Relaxed surfaces of CoZr16Br31 (R3m)

Miller indices refer to the conventional cell with roughly a = 14.2 Å, c = 20.6 Å. A slab's termination, or an adsorbate's site, needn't be the most stable one. Unless it was free, the lattice is the bulk crystal's, which may come from another functional.

A (0001) slab (62 Br, 2 Co and 32 Zr atoms, net moment 4 μB), relaxed in r2SCAN+rVV10 with the first 32 atoms held:
96
Lattice="14.1331 0 0 -7.0665 12.2396 0 0 0 25.6362" pbc="T T F"
Co 0 0 11
Br -1.747 3.036 11.242
Br 1.747 3.036 11.242
Br -5.311 9.209 11.242
Br 5.311 9.209 11.242
Br -3.564 12.234 11.242
Br 3.564 12.234 11.242
Br 7.067 0 11.258
Br 5.295 3.057 11.257
Br 8.838 3.057 11.257
Br -3.533 6.12 11.258
Br 0 6.117 11.25
Br 3.533 6.12 11.258
Br 7.067 6.125 11.257
Br -1.769 9.181 11.25
Br 1.769 9.181 11.25
Br 0 8.16 14.378
Br 0 2.025 14.466
Br 3.533 2.04 14.473
Br 7.067 2.04 14.474
Br 10.6 2.04 14.473
Br -1.765 5.083 14.453
Br 1.765 5.083 14.453
Br 5.3 5.1 14.474
Br 8.833 5.1 14.474
Br -3.548 8.169 14.453
Br 3.548 8.169 14.453
Br 7.067 8.16 14.473
Br -5.313 11.227 14.466
Br -1.782 11.227 14.453
Br 1.782 11.227 14.453
Br 5.313 11.227 14.466
Br 0 0 7.487
Br 3.547 0.01 7.57
Br 7.067 0.001 7.593
Br 10.586 0.01 7.57
Br 1.782 3.067 7.57
Br 5.306 3.063 7.596
Br 8.827 3.063 7.596
Br 12.351 3.067 7.57
Br -3.534 6.119 7.593
Br 0 6.12 7.593
Br 3.534 6.119 7.593
Br 7.067 6.113 7.596
Br -1.766 9.18 7.593
Br 1.766 9.18 7.593
Br 5.301 9.162 7.57
Br 8.832 9.162 7.57
Zr 0 2.009 9.38
Zr 3.533 2.04 9.418
Zr 7.067 2.039 9.428
Zr 10.6 2.04 9.418
Zr -1.767 5.1 9.423
Zr 1.767 5.1 9.423
Zr 5.299 5.1 9.428
Zr 8.834 5.1 9.428
Zr -3.533 8.16 9.423
Zr 0 8.16 9.422
Zr 3.533 8.16 9.423
Zr 7.067 8.16 9.418
Zr -5.327 11.235 9.38
Zr -1.767 11.22 9.423
Zr 1.767 11.22 9.423
Zr 5.327 11.235 9.38
Zr 1.767 1.02 16.306
Zr 5.3 1.021 16.304
Zr 8.833 1.021 16.304
Zr 12.366 1.02 16.306
Zr 0 4.077 16.296
Zr 3.535 4.079 16.304
Zr 7.067 4.08 16.303
Zr 10.599 4.079 16.304
Zr 5.301 7.139 16.304
Zr 8.832 7.139 16.304
Zr -1.745 7.152 16.256
Zr 1.745 7.152 16.256
Zr -3.536 10.201 16.296
Zr 0 10.175 16.256
Zr 3.536 10.201 16.296
Zr 7.067 10.199 16.306
Co 0 8.16 17.835
Br 0 2.045 18.138
Br 3.533 2.04 18.14
Br 7.067 2.038 18.136
Br 10.6 2.04 18.14
Br -1.755 5.13 18.124
Br 1.755 5.13 18.124
Br 5.298 5.101 18.136
Br 8.835 5.101 18.136
Br -3.501 8.155 18.124
Br 3.501 8.155 18.124
Br 7.067 8.16 18.14
Br -5.295 11.217 18.138
Br -1.746 11.194 18.124
Br 1.746 11.194 18.124
Br 5.295 11.217 18.138

A (11-20) slab (62 Br, 2 Co and 32 Zr atoms, net moment 4 μB), relaxed in r2SCAN+rVV10 with the first 60 atoms held:
96
Lattice="10.672 0 0 2.6273 15.7771 0 0 0 32.7056" pbc="T T F"
Br 8.516 0.613 12.82
Br 1.422 1.688 12.82
Zr 4.173 1.832 12.82
Co 3.678 4.364 12.82
Br 7.46 5.708 12.82
Zr 10.209 5.784 12.82
Br 9.841 8.501 12.82
Br 2.798 9.648 12.82
Zr 5.538 9.734 12.82
Br 5.158 12.45 12.82
Br 8.791 13.594 12.82
Zr 11.528 13.676 12.82
Br 6.156 2.592 14.567
Br 9.79 3.728 14.585
Zr 1.868 3.775 14.56
Br 1.517 6.502 14.575
Br 5.138 7.666 14.573
Zr 7.877 7.762 14.586
Br 7.495 10.478 14.591
Br 11.13 11.622 14.586
Zr 3.196 11.704 14.586
Br 2.815 14.414 14.589
Br 6.443 15.545 14.602
Zr 9.189 15.648 14.586
Br 3.83 4.552 16.322
Br 2.792 9.627 16.338
Br 8.524 0.616 16.352
Br 1.478 1.738 16.367
Zr 4.219 1.838 16.355
Br 7.476 5.705 16.352
Zr 10.215 5.788 16.353
Br 9.837 8.505 16.353
Zr 5.532 9.727 16.351
Br 5.144 12.44 16.383
Br 8.79 13.593 16.353
Zr 11.528 13.677 16.353
Br 6.181 2.589 18.115
Br 9.817 3.733 18.12
Zr 1.883 3.816 18.12
Br 1.501 6.526 18.117
Br 5.13 7.656 18.104
Zr 7.876 7.76 18.119
Br 7.469 10.48 18.139
Br 11.103 11.616 18.121
Zr 3.182 11.664 18.146
Br 2.83 14.391 18.13
Br 6.451 15.555 18.132
Zr 9.191 15.651 18.12
Br 8.527 0.612 19.886
Br 1.484 1.76 19.886
Zr 4.224 1.846 19.886
Br 3.844 4.561 19.886
Br 7.477 5.705 19.886
Zr 10.215 5.788 19.886
Br 9.83 8.501 19.886
Br 2.736 9.576 19.886
Zr 5.487 9.721 19.886
Co 4.992 12.252 19.886
Br 8.774 13.597 19.886
Zr 11.523 13.673 19.886
Br 7.218 10.224 7.336
Br 8.244 5.042 7.439
Br 5.065 7.394 7.716
Zr 7.705 7.619 8.002
Br 9.865 8.666 9.17
Br 2.789 9.702 9.235
Br 5.028 12.339 9.191
Zr 5.485 9.645 9.354
Zr 9.702 6.034 9.456
Br 1.476 6.475 10.797
Br 9.78 3.703 10.865
Br 7.464 10.518 11.036
Br 11.158 11.734 10.966
Br 2.72 14.361 10.962
Br 5.149 7.618 11.128
Zr 7.885 7.825 11.09
Zr 3.206 11.678 11.077
Zr 2.014 3.921 11.475
Zr 3.328 11.81 21.23
Zr 1.892 3.79 21.629
Br 6.462 15.507 21.578
Zr 9.199 15.713 21.615
Br 6.15 2.629 21.67
Br 9.844 3.846 21.74
Br 1.407 6.472 21.744
Br 11.094 11.592 21.841
Br 2.789 14.363 21.909
Zr 11.015 13.922 23.249
Zr 4.171 1.757 23.352
Br 8.551 0.778 23.535
Br 1.476 1.814 23.471
Br 3.715 4.45 23.515
Zr 9.019 15.507 24.704
Br 6.379 15.283 24.99
Br 9.557 12.931 25.266
Br 5.904 2.336 25.369

A (01-15) slab (93 Br, 3 Co and 48 Zr atoms, net moment 6 μB), relaxed in r2SCAN+rVV10 with the first 60 atoms held:
144
Lattice="14.1331 0 0 7.0665 21.5277 0 0 0 29.239" pbc="T T F"
Br 7.067 16.448 12.4
Br 10.599 16.464 12.402
Br 14.133 16.465 12.403
Br 17.667 16.464 12.402
Zr 1.741 0.355 12.462
Zr 5.3 0.353 12.506
Zr 8.833 0.353 12.506
Zr 12.392 0.355 12.462
Br 1.747 4.778 12.932
Br 5.295 4.802 12.94
Br 8.838 4.802 12.94
Br 12.386 4.778 12.932
Br 5.313 13.569 13.37
Br 8.82 13.569 13.37
Br 12.351 13.565 13.358
Br 15.915 13.565 13.358
Zr 7.067 18.977 13.478
Zr 10.6 18.981 13.483
Zr 14.133 18.981 13.483
Zr 17.666 18.981 13.483
Co 14.133 1.823 13.673
Br 3.503 1.896 13.904
Br 7.067 1.906 13.918
Br 10.63 1.896 13.904
Br 14.133 10.635 14.267
Br 3.548 10.668 14.335
Br 10.585 10.668 14.335
Br 7.067 10.666 14.357
Zr 5.3 16.083 14.464
Zr 8.833 16.083 14.464
Zr 12.366 16.082 14.461
Zr 15.9 16.082 14.461
Br 12.364 20.533 14.887
Br 15.903 20.533 14.887
Br 8.822 20.556 14.871
Br 19.444 20.556 14.871
Br 12.368 7.743 15.321
Br 15.898 7.743 15.321
Br 5.3 7.766 15.336
Br 8.833 7.766 15.336
Zr 14.133 13.141 15.41
Zr 7.067 13.184 15.441
Zr 10.598 13.181 15.432
Zr 17.668 13.181 15.432
Br 7.067 17.639 15.87
Br 10.6 17.635 15.873
Br 14.133 17.629 15.867
Br 17.666 17.635 15.873
Br 14.133 4.85 16.31
Br 3.533 4.866 16.313
Br 7.067 4.867 16.314
Br 10.6 4.866 16.313
Zr 5.3 10.283 16.416
Zr 8.833 10.283 16.416
Zr 12.392 10.284 16.373
Zr 15.874 10.284 16.373
Br 12.386 14.707 16.843
Br 15.88 14.707 16.843
Br 5.295 14.732 16.85
Br 8.838 14.732 16.85
Br 5.301 9.564 7.608
Br 8.832 9.564 7.608
Br 12.365 9.56 7.601
Br 15.902 9.56 7.601
Br 3.536 6.552 8.496
Br 7.067 6.554 8.504
Br 10.597 6.552 8.496
Br 14.133 6.551 8.497
Br 1.783 3.639 9.442
Br 12.35 3.639 9.442
Br 5.306 3.644 9.467
Br 8.827 3.644 9.467
Zr 3.532 9.031 9.597
Zr 7.067 9.036 9.599
Zr 10.601 9.031 9.597
Zr 14.133 9.033 9.591
Br 14.133 0.704 10.347
Br 3.548 0.739 10.422
Br 7.067 0.738 10.445
Br 10.585 0.739 10.422
Zr 12.366 6.159 10.549
Zr 15.9 6.159 10.549
Zr 5.298 6.161 10.557
Zr 8.835 6.161 10.557
Br 5.299 10.654 10.881
Br 8.834 10.654 10.881
Br 12.366 10.657 10.87
Br 15.9 10.657 10.87
Br 8.832 19.341 11.408
Br 19.434 19.341 11.408
Br 12.367 19.364 11.423
Br 15.899 19.364 11.423
Zr 14.133 3.208 11.498
Zr 3.534 3.251 11.522
Zr 7.067 3.252 11.532
Zr 10.599 3.251 11.522
Br 3.529 7.704 11.966
Br 7.067 7.706 11.964
Br 10.604 7.704 11.966
Br 14.133 7.701 11.953
Br 1.743 1.926 17.286
Br 12.39 1.926 17.286
Br 5.247 1.963 17.264
Br 8.886 1.963 17.264
Zr 3.534 7.383 17.398
Zr 7.067 7.386 17.395
Zr 10.599 7.383 17.398
Zr 14.133 7.382 17.389
Co 14.133 11.743 17.549
Br 7.067 11.837 17.831
Br 10.631 11.828 17.819
Br 17.635 11.828 17.819
Br 14.133 20.488 18.193
Zr 1.765 4.496 18.38
Zr 5.291 4.493 18.376
Zr 8.842 4.493 18.376
Zr 12.368 4.496 18.38
Br 10.44 20.421 18.525
Br 17.826 20.421 18.525
Br 5.298 8.939 18.804
Br 8.835 8.939 18.804
Br 12.379 8.965 18.786
Br 15.887 8.965 18.786
Zr 7.067 1.622 19.291
Br 7.067 18.681 19.295
Zr 3.511 1.61 19.378
Zr 10.622 1.61 19.378
Zr 14.133 1.665 19.362
Br 7.067 6.041 19.783
Br 3.531 6.051 19.794
Br 10.602 6.051 19.794
Br 14.133 6.058 19.781
Zr 8.485 20.683 20.414
Zr 12.631 20.707 20.431
Zr 15.635 20.707 20.431
Zr 19.781 20.683 20.414
Br 5.3 3.139 20.781
Br 8.833 3.139 20.781
Br 1.758 3.167 20.819
Br 12.376 3.167 20.819
Co 7.067 0.42 21.726
Br 3.475 0.201 21.934
Br 10.658 0.201 21.934
Br 7.067 20.248 22.672

A (10-14) slab (93 Br, 3 Co and 48 Zr atoms, net moment 8 μB), relaxed in r2SCAN+rVV10 with the first 72 atoms held:
144
Lattice="14.1331 0 0 0 17.7097 0 0 0 31.532" pbc="T T F"
Br 0 7.324 12.342
Br 3.519 7.308 12.326
Br 7.067 7.288 12.254
Br 10.614 7.308 12.326
Zr 0 11.795 12.441
Zr 3.533 11.795 12.442
Zr 7.067 11.794 12.435
Zr 10.6 11.795 12.442
Br 0 14.387 13.331
Br 3.533 14.387 13.34
Br 7.067 14.382 13.341
Br 10.6 14.387 13.34
Br 1.754 4.496 13.526
Br 5.284 4.49 13.514
Br 8.849 4.49 13.514
Br 12.379 4.496 13.526
Zr 5.326 8.946 13.599
Zr 8.807 8.946 13.599
Zr 1.766 8.975 13.63
Zr 12.367 8.975 13.63
Br 5.311 11.535 14.525
Br 8.822 11.535 14.525
Br 1.769 11.563 14.522
Br 12.364 11.563 14.522
Br 0 1.696 14.705
Br 3.533 1.686 14.718
Br 7.067 1.686 14.719
Br 10.6 1.686 14.718
Zr 0 6.157 14.821
Zr 3.531 6.152 14.813
Zr 7.067 6.168 14.77
Zr 10.602 6.152 14.813
Co 7.067 8.647 15.479
Br 0 8.748 15.716
Br 3.564 8.746 15.7
Br 10.569 8.746 15.7
Br 1.765 16.584 15.881
Br 5.3 16.576 15.908
Br 8.833 16.576 15.908
Br 12.368 16.584 15.881
Zr 1.766 3.337 16.01
Zr 5.3 3.336 16.007
Zr 8.833 3.336 16.007
Zr 12.367 3.337 16.01
Br 1.771 5.93 16.903
Br 5.32 5.944 16.881
Br 8.814 5.944 16.881
Br 12.362 5.93 16.903
Br 0 13.719 17.007
Br 3.548 13.739 17.08
Br 10.585 13.739 17.08
Br 7.067 13.755 17.095
Zr 0 0.516 17.189
Zr 3.533 0.517 17.195
Zr 7.067 0.516 17.195
Zr 10.6 0.517 17.195
Br 0 3.103 18.094
Br 3.534 3.108 18.094
Br 7.067 3.108 18.085
Br 10.599 3.108 18.094
Br 1.782 10.921 18.267
Br 5.313 10.927 18.279
Br 8.82 10.927 18.279
Br 12.351 10.921 18.267
Zr 1.741 15.377 18.353
Zr 5.3 15.406 18.384
Zr 8.833 15.406 18.384
Zr 12.392 15.377 18.353
Br 1.756 0.256 19.278
Br 5.297 0.284 19.275
Br 8.836 0.284 19.275
Br 12.377 0.256 19.278
Br 7.067 2.646 6.805
Br 0 0.897 7.393
Br 3.634 1.101 7.568
Br 10.499 1.101 7.568
Br 1.813 15.741 8.725
Br 12.32 15.741 8.725
Br 5.323 15.8 8.728
Br 8.81 15.8 8.728
Zr 5.64 2.18 9.052
Zr 8.493 2.18 9.052
Zr 1.494 2.218 9.226
Zr 12.639 2.218 9.226
Br 0 12.959 9.963
Br 3.54 12.955 9.956
Br 7.067 12.967 9.959
Br 10.593 12.955 9.956
Zr 0 17.361 10.01
Zr 3.55 17.419 10.057
Zr 7.067 17.381 10.104
Zr 10.583 17.419 10.057
Br 7.067 4.149 10.223
Br 3.637 2.472 10.951
Br 10.496 2.472 10.951
Co 0 2.184 11.051
Br 5.302 10.148 11.125
Br 8.831 10.148 11.125
Br 1.766 10.143 11.152
Br 12.367 10.143 11.152
Zr 1.776 14.609 11.247
Zr 12.357 14.609 11.247
Zr 5.302 14.61 11.253
Zr 8.831 14.61 11.253
Br 1.768 17.224 12.127
Br 12.365 17.224 12.127
Br 5.303 17.23 12.173
Br 8.83 17.23 12.173
Br 0 8.109 19.472
Br 3.534 8.109 19.468
Br 7.067 8.117 19.459
Br 10.599 8.109 19.468
Zr 0 12.597 19.522
Zr 3.535 12.583 19.567
Zr 7.067 12.59 19.574
Zr 10.598 12.583 19.567
Co 0 15.069 20.199
Br 3.501 15.176 20.457
Br 7.067 15.179 20.473
Br 10.632 15.176 20.457
Br 1.767 5.246 20.774
Br 12.366 5.246 20.774
Br 5.3 5.252 20.767
Br 8.834 5.252 20.767
Zr 1.766 9.755 20.759
Zr 5.299 9.759 20.759
Zr 8.834 9.759 20.759
Zr 12.367 9.755 20.759
Br 1.746 12.37 21.638
Br 12.387 12.37 21.638
Br 5.295 12.356 21.659
Br 8.838 12.356 21.659
Zr 0 6.962 21.928
Zr 3.532 6.967 21.926
Zr 7.067 6.964 21.923
Zr 10.601 6.967 21.926
Br 0 9.521 22.834
Br 3.531 9.526 22.838
Br 7.067 9.522 22.835
Br 10.602 9.526 22.838
Br 5.301 6.587 23.949
Br 8.832 6.587 23.949
Br 1.767 6.585 23.952
Br 12.366 6.585 23.952
